Relaxed surfaces of ZrVN (P4/nmm)

Miller indices refer to the conventional cell with roughly a = 3.2 Å, c = 7.7 Å. A slab's termination, or an adsorbate's site, needn't be the most stable one. Unless it was free, the lattice is the bulk crystal's, which may come from another functional.

A (001) slab (4 N, 4 V and 4 Zr atoms), relaxed in RPBE:
12
Lattice="3.2561 0 0 0 3.2561 0 0 0 27.5804" pbc="T T F"
N 0.814 0.814 7.468
Zr 2.442 2.442 7.647
V 0.814 0.814 9.551
V 2.442 2.442 10.623
Zr 0.814 0.814 12.624
N 2.442 2.442 12.664
N 0.814 0.814 14.916
Zr 2.442 2.442 14.957
V 0.814 0.814 16.957
V 2.442 2.442 18.029
Zr 0.814 0.814 19.934
N 2.442 2.442 20.113

A (001) slab with O added as an adsorbate (16 N, 1 O, 16 V and 16 Zr atoms), relaxed in RPBE with the first 24 atoms held:
49
Lattice="6.5123 0 0 0 6.5123 0 0 0 27.5804" pbc="T T F"
N 0.814 0.814 6.218
N 4.07 0.814 6.218
N 0.814 4.07 6.218
N 4.07 4.07 6.218
Zr 2.442 2.442 6.397
Zr 5.698 2.442 6.397
Zr 2.442 5.698 6.397
Zr 5.698 5.698 6.397
V 0.814 0.814 8.301
V 4.07 0.814 8.301
V 0.814 4.07 8.301
V 4.07 4.07 8.301
V 2.442 2.442 9.373
V 5.698 2.442 9.373
V 2.442 5.698 9.373
V 5.698 5.698 9.373
Zr 0.814 0.814 11.374
Zr 4.07 0.814 11.374
N 2.442 2.442 11.414
N 5.698 2.442 11.414
Zr 0.814 4.07 11.374
Zr 4.07 4.07 11.374
N 2.442 5.698 11.414
N 5.698 5.698 11.414
N 0.814 0.818 13.653
N 4.07 0.816 13.673
Zr 2.441 2.442 13.707
Zr 5.699 2.442 13.707
N 0.814 4.066 13.653
N 4.07 4.068 13.673
Zr 2.44 5.698 13.715
Zr 5.701 5.698 13.715
V 4.07 0.825 15.72
V 0.814 0.851 15.7
V 0.814 4.033 15.7
V 4.07 4.059 15.72
V 2.409 2.442 16.802
V 5.731 2.442 16.802
V 2.398 5.698 16.755
V 5.743 5.698 16.755
Zr 4.07 0.82 18.646
Zr 4.07 4.064 18.646
N 2.629 5.698 18.639
N 5.511 5.698 18.639
N 2.397 2.442 18.88
N 5.743 2.442 18.88
Zr 0.814 0.734 19.003
Zr 0.814 4.15 19.003
O 0.814 5.698 20.358

A (001) slab with O added as an adsorbate (16 N, 1 O, 16 V and 16 Zr atoms), relaxed in RPBE with the first 24 atoms held:
49
Lattice="6.5123 0 0 0 6.5123 0 0 0 27.5804" pbc="T T F"
N 0.814 0.814 6.218
N 4.07 0.814 6.218
N 0.814 4.07 6.218
N 4.07 4.07 6.218
Zr 2.442 2.442 6.397
Zr 5.698 2.442 6.397
Zr 2.442 5.698 6.397
Zr 5.698 5.698 6.397
V 0.814 0.814 8.301
V 4.07 0.814 8.301
V 0.814 4.07 8.301
V 4.07 4.07 8.301
V 2.442 2.442 9.373
V 5.698 2.442 9.373
V 2.442 5.698 9.373
V 5.698 5.698 9.373
Zr 0.814 0.814 11.374
Zr 4.07 0.814 11.374
N 2.442 2.442 11.414
N 5.698 2.442 11.414
Zr 0.814 4.07 11.374
Zr 4.07 4.07 11.374
N 2.442 5.698 11.414
N 5.698 5.698 11.414
N 0.814 0.814 13.636
N 4.07 0.814 13.669
Zr 2.446 2.446 13.712
Zr 5.694 2.446 13.712
N 0.814 4.07 13.669
N 4.07 4.07 13.693
Zr 2.446 5.694 13.712
Zr 5.694 5.694 13.712
V 0.814 0.814 15.637
V 4.07 0.814 15.741
V 0.814 4.07 15.741
V 4.07 4.07 15.747
V 2.413 2.413 16.781
V 5.728 2.413 16.781
V 2.413 5.728 16.781
V 5.728 5.728 16.781
Zr 4.07 0.814 18.682
Zr 0.814 4.07 18.682
Zr 4.07 4.07 18.697
N 2.471 2.471 18.788
N 5.669 2.471 18.788
N 2.471 5.669 18.788
N 5.669 5.669 18.788
Zr 0.814 0.814 19.279
O 0.814 0.814 21.071
